Relaxed surfaces of CaP4Be5 (R3m)

Miller indices refer to the conventional cell with roughly a = 3.7 Å, c = 37.4 Å. A slab's termination, or an adsorbate's site, needn't be the most stable one. Unless it was free, the lattice is the bulk crystal's, which may come from another functional.

A (0001) slab (5 Be, 1 Ca and 4 P atoms), relaxed in r2SCAN with the first 4 atoms held:
10
Lattice="3.6627 0 0 -1.8314 3.172 0 0 0 26.0098" pbc="T T F"
P 0 0 11.06
Be 0 2.115 11.855
Be 0 0 13.343
P 0 2.115 13.979
Be 0 0 7.862
P 1.831 1.057 7.958
Be 1.831 1.057 10.02
Ca 1.831 1.057 15.926
P 0 2.115 17.959
Be 0 0 18.186

A (11-20) slab (60 Be, 12 Ca and 48 P atoms), relaxed in r2SCAN:
120
Lattice="6.344 0 0 -2.1147 25.3089 0 0 0 24.1768" pbc="T T F"
Ca 6.177 0.009 7.293
Ca 1.948 12.662 7.293
P 4.179 1.873 7.369
P 2.15 4.755 7.358
P -0.038 10.639 7.385
P -0.049 14.527 7.369
P 4.266 17.409 7.358
P 2.077 23.294 7.385
P 4.255 7.859 7.548
P 0.026 20.514 7.548
Be 4.073 3.886 7.731
Be -0.155 16.54 7.731
Be 2.271 2.723 7.778
Be -0.126 8.614 7.808
Be 4.387 15.377 7.777
Be 1.99 21.269 7.808
Be 4.395 9.948 7.882
Be 0.166 22.603 7.882
Be 3.698 5.904 8.093
Be -0.53 18.558 8.093
Ca 3.073 0.046 9.173
P 0.929 1.95 9.228
Ca 5.188 12.7 9.173
P 3.045 14.605 9.227
Be 5.165 2.514 9.267
Be 1.096 4.331 9.252
P 5.25 4.861 9.257
Be 5.318 7.033 9.336
Be 3.11 8.579 9.29
Be 0.933 10.113 9.325
P 3.047 10.776 9.276
Be 0.937 15.168 9.267
Be 3.212 16.985 9.252
P 1.022 17.516 9.257
Be 1.09 19.687 9.336
Be -1.119 21.234 9.29
Be 3.048 22.768 9.325
P -1.182 23.43 9.276
P 1.023 7.858 9.42
P 3.139 20.512 9.42
Ca 6.254 0.112 11.123
P 4.128 1.964 11.124
Be 2.02 2.616 11.134
Be 4.14 4.239 11.145
P 2.047 4.827 11.148
Be -0.026 8.683 11.136
Be 4.147 10.157 11.15
Ca 2.025 12.767 11.123
P -0.1 14.618 11.124
Be 4.136 15.27 11.134
Be -0.088 16.893 11.145
P 4.163 17.482 11.148
Be 2.089 21.337 11.136
Be -0.082 22.812 11.15
Be 2.057 6.929 11.163
P 4.171 7.887 11.164
P -0.1 10.825 11.153
Be 4.172 19.584 11.164
P -0.058 20.542 11.164
P 2.015 23.479 11.153
Be 5.228 6.929 12.941
P 0.999 7.887 12.939
Be 1 19.584 12.94
P 3.114 20.542 12.939
Ca 3.082 0.112 12.981
P 0.956 1.964 12.98
Be 5.192 2.616 12.97
Be 0.968 4.239 12.959
P 5.219 4.827 12.956
Be 3.146 8.683 12.968
Be 0.975 10.157 12.954
P 3.072 10.825 12.951
Ca 5.197 12.767 12.981
P 3.072 14.618 12.979
Be 0.964 15.27 12.97
Be 3.084 16.893 12.959
P 0.991 17.482 12.956
Be -1.083 21.337 12.968
Be 3.09 22.812 12.954
P -1.157 23.479 12.951
P 4.195 7.858 14.684
P -0.033 20.512 14.684
Be 1.993 2.514 14.837
P 2.078 4.861 14.847
Be 2.146 7.033 14.768
Be -0.062 8.579 14.814
Be 4.105 10.113 14.779
P -0.125 10.776 14.828
Be 4.109 15.168 14.837
P 4.194 17.516 14.847
Be 4.262 19.687 14.768
Be 2.053 21.234 14.814
Be -0.124 22.768 14.779
P 1.99 23.43 14.828
Ca 6.245 0.046 14.931
P 4.101 1.95 14.876
Be 4.268 4.331 14.852
Ca 2.016 12.7 14.931
P -0.127 14.605 14.877
Be 0.04 16.985 14.852
Be 0.526 5.904 16.011
Be 2.642 18.558 16.011
Be 1.223 9.948 16.222
Be 3.338 22.603 16.222
Be 5.443 2.723 16.326
Be 3.046 8.614 16.296
Be 1.215 15.377 16.327
Be -1.182 21.269 16.295
Be 0.901 3.886 16.373
Be 3.017 16.54 16.372
P 1.083 7.859 16.556
P 3.198 20.514 16.556
P 1.007 1.873 16.735
P 5.322 4.755 16.746
P 3.134 10.639 16.719
P 3.123 14.527 16.735
P 1.094 17.409 16.746
P -1.095 23.294 16.719
Ca 3.005 0.009 16.811
Ca 5.12 12.662 16.81

A (10-11) slab (20 Be, 4 Ca and 16 P atoms), relaxed in r2SCAN with the first 16 atoms held:
40
Lattice="3.6627 0 0 -1.8314 12.6985 0 0 0 27.1717" pbc="T T F"
Be 0 10.214 11.454
P 0 7.938 11.644
Be 0 4.401 11.94
P 0 2.082 12.133
P 1.831 10.936 12.455
Be 1.831 8.819 12.632
Ca 1.831 0.344 13.34
Be 0 7.151 13.832
P 0 5.106 14.003
Be 0 2.918 14.186
Be 1.831 10.478 14.615
P 1.831 8.202 14.805
Be 1.831 4.665 15.101
P 1.831 2.346 15.294
P 0 11.2 15.616
Be 0 9.083 15.793
P 0 4.595 7.467
Be 0 6.439 8.185
Be 0 2.741 8.287
P 1.831 7.652 8.521
Be 1.831 4.251 8.726
Be 1.831 9.747 8.703
P 1.831 1.891 8.923
P 0 10.638 9.244
Be 0 8.501 9.551
Ca 0 0.108 9.941
Be 1.831 6.93 10.692
P 1.831 4.873 10.85
Be 1.831 2.669 11.018
Ca 0 0.552 16.483
Be 1.831 7.428 16.926
P 1.831 5.348 17.264
Be 1.831 3.026 17.372
Be 0 10.803 17.772
Be 0 4.582 17.928
P 0 8.464 17.918
Be 1.831 9.406 18.527
P 0 2.561 18.587
P 1.831 11.425 18.903
Ca 1.831 0.757 19.62

A (10-10) slab (50 Be, 10 Ca and 40 P atoms), relaxed in r2SCAN with the first 40 atoms held:
100
Lattice="3.6627 0 0 0 37.9633 0 0 0 26.6506" pbc="T T F"
Be 0 2.575 11.739
P 0 4.77 11.739
Be 0 6.823 11.739
Ca 0 12.734 11.739
Be 0 21.239 11.739
P 0 23.363 11.739
P 0 27.221 11.739
Be 0 29.548 11.739
P 0 33.098 11.739
Be 0 35.382 11.739
P 1.831 1.913 12.797
Be 1.831 4.24 12.797
P 1.831 7.789 12.797
Be 1.831 10.073 12.797
Be 1.831 15.229 12.797
P 1.831 17.424 12.797
Be 1.831 19.477 12.797
Ca 1.831 25.389 12.797
Be 1.831 33.893 12.797
P 1.831 36.018 12.797
Ca 0 0.08 13.854
Be 0 8.584 13.854
P 0 10.709 13.854
P 0 14.567 13.854
Be 0 16.894 13.854
P 0 20.444 13.854
Be 0 22.727 13.854
Be 0 27.884 13.854
P 0 30.079 13.854
Be 0 32.132 13.854
Be 1.831 2.575 14.911
P 1.831 4.77 14.911
Be 1.831 6.823 14.911
Ca 1.831 12.734 14.911
Be 1.831 21.239 14.911
P 1.831 23.363 14.911
P 1.831 27.221 14.911
Be 1.831 29.548 14.911
P 1.831 33.098 14.911
Be 1.831 35.382 14.911
P 0 30.029 7.319
Be 0 28.106 7.97
Be 0 31.847 8.168
P 1.831 4.787 8.363
P 1.831 27.152 8.493
Be 1.831 29.692 8.523
P 1.831 33.025 8.58
Be 1.831 35.111 8.92
Be 1.831 2.854 8.998
Be 1.831 6.589 9.208
P 0 17.417 9.453
Ca 0 25.484 9.542
P 0 35.951 9.531
P 0 1.96 9.574
Be 0 4.289 9.6
P 0 7.766 9.65
Be 0 33.805 9.708
Be 0 9.843 10.034
Be 0 15.481 10.118
Be 0 19.238 10.235
Ca 1.831 0.075 10.476
P 1.831 10.689 10.644
Be 1.831 16.946 10.638
P 1.831 14.58 10.681
P 1.831 20.445 10.688
Be 1.831 27.883 10.667
P 1.831 30.074 10.675
Be 1.831 32.169 10.717
Be 1.831 8.526 10.769
Be 1.831 22.54 11.075
Be 0 3.943 15.59
P 0 7.819 15.944
Be 0 19.516 15.93
P 0 36.07 15.923
Be 0 10.149 15.973
Be 0 15.093 15.989
Ca 0 25.359 15.968
Be 0 33.948 15.999
P 0 1.93 16.064
P 0 17.413 16.055
Be 1.831 8.699 16.637
Be 1.831 16.599 16.665
P 1.831 20.462 16.987
Be 1.831 22.806 17.05
P 1.831 10.696 17.149
Be 1.831 27.772 17.058
P 1.831 30.043 17.082
Be 1.831 32.201 17.062
P 1.831 14.537 17.169
Ca 1.831 37.944 17.205
Be 0 21.352 17.681
Be 0 29.239 17.7
P 0 33.1 17.993
Ca 0 12.638 18.055
Be 0 35.488 18.124
P 0 23.329 18.217
P 0 27.162 18.214
Be 1.831 34.114 18.694
Ca 1.831 25.314 19.119
P 1.831 36.037 19.212
